Relaxed crystal structures

Cd2GeAs4 (Pnma), relaxed in r2SCAN:
{"group": "Pnma", "cell": {"a": 7.292, "b": 7.466, "c": 12.738}, "sites": [["Cd", "8d", 0.0948, 0.021, 0.1298], ["Ge", "4c", 0.4184, 0.25, 0.9184], ["As", "4c", 0.0942, 0.25, 0.9622], ["As", "4c", 0.1103, 0.25, 0.4219], ["As", "8d", 0.0439, 0.5108, 0.6749]]}

HgCd2Te3 (P3m1), relaxed in r2SCAN:
{"group": "P3m1", "cell": {"a": 4.643, "c": 11.356}, "sites": [["Hg", "1a", 0, 0, 0], ["Te", "1a", 0, 0, 0.2507], ["Cd", "1b", "1/3", "2/3", 0.333], ["Te", "1b", "1/3", "2/3", 0.5835], ["Cd", "1c", "2/3", "1/3", 0.6662], ["Te", "1c", "2/3", "1/3", 0.9163]]}
